Relaxed structures: Cmc21 HfGeTe4(010) on I41/amd TiO2(112)

2 cells of HfGeTe4(010) on 3 of TiO2(112), with [100] along [3-1-1]; the film is strained by +4.0% and −4.1% in the plane and +0.4% along its normal. The learned potential PET-MAD placed the film on the substrate, for up to three pairs of terminations. DFT then relaxed up to 6 Å on each side of the interface, with the rest of the substrate held and the rest of the film rigid, and the same atoms of each slab alone.

The interface (12 Ge, 12 Hf, 96 O, 48 Te and 48 Ti atoms), relaxed in r2SCAN+rVV10:
216
Lattice="5.3533 5.4594 0 -10.7065 5.4594 0 0 0 57.6" pbc="T T F"
O -0.078 2.22 6.939
O -6.616 4.95 6.94
O -1.263 4.95 6.94
O 4.09 4.95 6.94
O -5.431 7.679 6.939
O -0.078 7.679 6.939
Ti -1.125 1.005 7.926
Ti -5.57 3.733 7.925
Ti -0.217 3.733 7.925
Ti -6.478 6.464 7.926
Ti -1.125 6.464 7.926
Ti -5.57 9.193 7.925
O 0.067 0.151 8.919
O -1.406 2.88 8.92
O -5.286 5.611 8.919
O 0.067 5.611 8.919
O -6.759 8.339 8.92
O -1.406 8.339 8.92
O -4.019 3.515 9.182
O 1.334 3.515 9.182
O -8.027 6.245 9.181
O -2.674 6.245 9.181
O 2.68 6.245 9.181
O -4.019 8.975 9.182
Ti -2.759 2.453 10.208
Ti -9.287 5.182 10.205
Ti -3.934 5.182 10.205
Ti 1.419 5.182 10.205
Ti -8.112 7.912 10.208
Ti -2.759 7.912 10.208
O 1.326 1.464 11.174
O -8.019 4.193 11.175
O -2.665 4.193 11.175
O 2.688 4.193 11.175
O -4.028 6.923 11.174
O 1.326 6.923 11.174
O -1.363 2.121 11.558
O -5.33 4.851 11.557
O 0.023 4.851 11.557
O -6.716 7.58 11.558
O -1.363 7.58 11.558
O -5.33 10.311 11.557
Ti 0 1.102 12.52
Ti -6.692 3.832 12.52
Ti -1.338 3.832 12.52
Ti -5.353 6.561 12.52
Ti 0 6.562 12.52
Ti -6.692 9.291 12.52
O -5.353 2.831 13.492
O 0 2.831 13.492
O -6.692 5.561 13.492
O -1.338 5.561 13.492
O 4.015 5.561 13.492
O -5.353 8.291 13.492
O -2.677 3.52 13.88
O 2.677 3.52 13.88
O -9.368 6.25 13.88
O -4.015 6.25 13.88
O 1.338 6.249 13.88
O -2.677 8.979 13.88
Ti -4.015 2.519 14.852
Ti 1.338 2.519 14.852
Ti -8.03 5.249 14.852
Ti -2.677 5.249 14.852
Ti 2.677 5.249 14.852
Ti -4.015 7.979 14.852
O -2.677 1.519 15.825
O -4.015 4.249 15.825
O 1.338 4.249 15.825
O -8.03 6.979 15.825
O -2.677 6.979 15.825
O -4.015 9.708 15.825
O 0 2.208 16.213
O -6.692 4.937 16.213
O -1.338 4.937 16.213
O 4.015 4.937 16.213
O -5.353 7.667 16.213
O 0 7.667 16.213
Ti -1.338 1.207 17.185
Ti -5.353 3.937 17.185
Ti 0 3.937 17.185
Ti -6.692 6.667 17.185
Ti -1.338 6.667 17.185
Ti -5.353 9.396 17.185
O 0 0.207 18.158
O -1.338 2.937 18.158
O -5.353 5.666 18.158
O 0 5.666 18.158
O -6.692 8.396 18.158
O -1.338 8.396 18.158
O -4.015 3.625 18.545
O 1.338 3.625 18.545
O -8.03 6.355 18.545
O -2.677 6.355 18.545
O 2.677 6.355 18.545
O -4.015 9.084 18.545
Ti -2.677 2.625 19.518
Ti -9.368 5.354 19.518
Ti -4.015 5.354 19.518
Ti 1.338 5.354 19.518
Ti -8.03 8.084 19.518
Ti -2.677 8.084 19.518
O 1.316 1.607 20.49
O -8.002 4.344 20.482
O -2.652 4.343 20.489
O 2.696 4.339 20.494
O -4.036 7.075 20.489
O 1.304 7.076 20.469
O -1.357 2.261 20.87
O -5.335 5 20.869
O 0.003 5.001 20.868
O -6.697 7.731 20.878
O -1.344 7.731 20.866
O -5.346 10.449 20.874
Ti -0.077 1.278 21.832
Ti -6.618 4.016 21.823
Ti -1.279 4.022 21.837
Ti -0.062 6.745 21.836
Ti -5.403 6.761 21.841
Ti -6.633 9.478 21.851
O -5.377 2.941 22.891
O -0.012 2.932 22.851
O -6.66 5.665 22.865
O -1.307 5.67 22.892
O 4.026 5.668 22.89
O -5.368 8.401 22.902
O -2.626 3.588 23.121
O 2.711 3.589 23.126
O -9.423 6.312 23.13
O -4.038 6.32 23.111
O 1.341 6.341 23.053
O -2.64 9.047 23.095
Ti 1.506 2.725 24.104
Ti -3.826 2.759 24.127
Ti -8.188 5.48 24.095
Ti -2.865 5.485 24.139
Ti 2.446 5.466 24.122
Ti -3.804 8.22 24.14
O 1.261 4.287 24.995
O -7.996 7.01 25.035
O -2.835 1.522 25.129
O -3.92 4.275 25.115
O -2.761 7.005 25.12
O -3.872 9.742 25.131
Te 0.539 1.562 27.085
Te 3.442 4.179 27.186
Te 1.61 5.896 28.313
Te -1.143 3.237 28.4
Te -6.834 6.388 28.652
Te -4.125 9.125 28.661
Hf 1.715 3.12 29.274
Hf 4.386 5.857 29.316
Te -4.353 3.843 30.311
Te -1.667 6.575 30.31
Ge -5.17 7.445 30.436
Ge -7.837 4.712 30.463
Ge -2.522 1.977 31.135
Ge 0.172 4.709 31.129
Te 1.028 1.115 31.307
Te 3.694 3.829 31.311
Hf -3.642 5.849 32.333
Hf -0.961 8.573 32.344
Te -1.483 3.653 32.922
Te 1.193 6.383 32.922
Te -6.45 5.966 33.224
Te -3.774 8.696 33.224
Te -4.764 4.244 34.542
Te -2.087 6.974 34.542
Te 1.921 2.877 35.172
Te 4.597 5.606 35.172
Te -2.427 1.885 36.491
Te 0.25 4.614 36.491
Te -8.177 5.01 36.794
Te -5.501 7.739 36.794
Hf 0.376 1.733 37.37
Hf 3.053 4.463 37.37
Te -3.009 5.191 38.456
Te -0.332 7.921 38.456
Ge -6.519 6.065 38.584
Ge -3.842 8.795 38.584
Ge -1.161 3.347 39.265
Ge 1.516 6.077 39.265
Te 2.341 2.459 39.392
Te 5.018 5.188 39.392
Hf -4.978 4.464 40.477
Hf -2.301 7.194 40.477
Te -2.822 2.288 41.056
Te -0.145 5.018 41.056
Te -7.789 4.601 41.357
Te -5.112 7.331 41.357
Te -3.426 5.609 42.675
Te -0.749 8.339 42.675
Te 0.582 1.512 43.305
Te 3.259 4.242 43.305
Te -1.089 3.25 44.624
Te 1.588 5.979 44.624
Te -6.839 6.375 44.927
Te -4.162 9.104 44.927
Hf 1.715 3.098 45.503
Hf 4.391 5.828 45.503
Te -4.337 3.821 46.528
Te -1.661 6.551 46.528
Ge -7.861 4.692 46.709
Ge -5.184 7.422 46.709
Ge -2.494 1.969 47.372
Ge 0.183 4.699 47.372
Te 1.014 1.089 47.528
Te 3.691 3.819 47.528
Hf -3.646 5.836 48.551
Hf -0.969 8.566 48.551
Te -1.466 3.646 49.162
Te 1.21 6.376 49.162
Te -6.452 5.934 49.49
Te -3.776 8.664 49.49
Te -4.714 4.192 50.715
Te -2.037 6.922 50.715

The strained slab of Cmc21 HfGeTe4(010) alone (12 Ge, 12 Hf and 48 Te atoms), relaxed in r2SCAN+rVV10:
72
Lattice="5.3533 5.4594 0 -10.7065 5.4594 0 0 0 38.4" pbc="T T F"
Te 0.648 1.459 7.392
Te 3.324 4.189 7.392
Te -1.09 3.192 8.604
Te 1.587 5.922 8.604
Te -6.826 6.386 8.948
Te -4.15 9.116 8.948
Hf 1.71 3.106 9.559
Hf 4.387 5.836 9.559
Te -4.346 3.837 10.585
Te -1.669 6.567 10.585
Ge -7.846 4.702 10.737
Ge -5.17 7.432 10.737
Ge -2.509 1.969 11.405
Ge 0.167 4.699 11.405
Te 1.014 1.097 11.581
Te 3.691 3.827 11.581
Hf -3.638 5.84 12.612
Hf -0.962 8.57 12.612
Te -1.482 3.647 13.193
Te 1.194 6.376 13.193
Te -6.449 5.959 13.494
Te -3.773 8.689 13.494
Te -4.763 4.237 14.813
Te -2.086 6.967 14.813
Te 1.922 2.87 15.443
Te 4.598 5.6 15.443
Te -2.426 1.878 16.761
Te 0.251 4.608 16.761
Te -8.176 5.003 17.064
Te -5.5 7.733 17.064
Hf 0.377 1.727 17.641
Hf 3.054 4.456 17.641
Te -3.008 5.184 18.727
Te -0.331 7.914 18.727
Ge -6.518 6.059 18.855
Ge -3.841 8.789 18.855
Ge -1.16 3.34 19.535
Ge 1.517 6.07 19.535
Te 2.342 2.452 19.663
Te 5.019 5.182 19.663
Hf -4.977 4.458 20.747
Hf -2.3 7.187 20.747
Te -2.821 2.282 21.326
Te -0.144 5.011 21.326
Te -7.788 4.594 21.627
Te -5.111 7.324 21.627
Te -3.425 5.602 22.946
Te -0.748 8.332 22.946
Te 0.583 1.505 23.576
Te 3.26 4.235 23.576
Te -1.088 3.243 24.894
Te 1.589 5.973 24.894
Te -6.838 6.368 25.197
Te -4.161 9.098 25.197
Hf 1.716 3.092 25.774
Hf 4.392 5.821 25.774
Te -4.336 3.814 26.799
Te -1.66 6.544 26.799
Ge -7.86 4.686 26.98
Ge -5.183 7.415 26.98
Ge -2.493 1.962 27.643
Ge 0.184 4.692 27.643
Te 1.016 1.082 27.798
Te 3.692 3.812 27.798
Hf -3.645 5.83 28.821
Hf -0.968 8.559 28.821
Te -1.465 3.64 29.433
Te 1.211 6.369 29.433
Te -6.451 5.928 29.761
Te -3.775 8.658 29.761
Te -4.713 4.185 30.986
Te -2.036 6.915 30.986
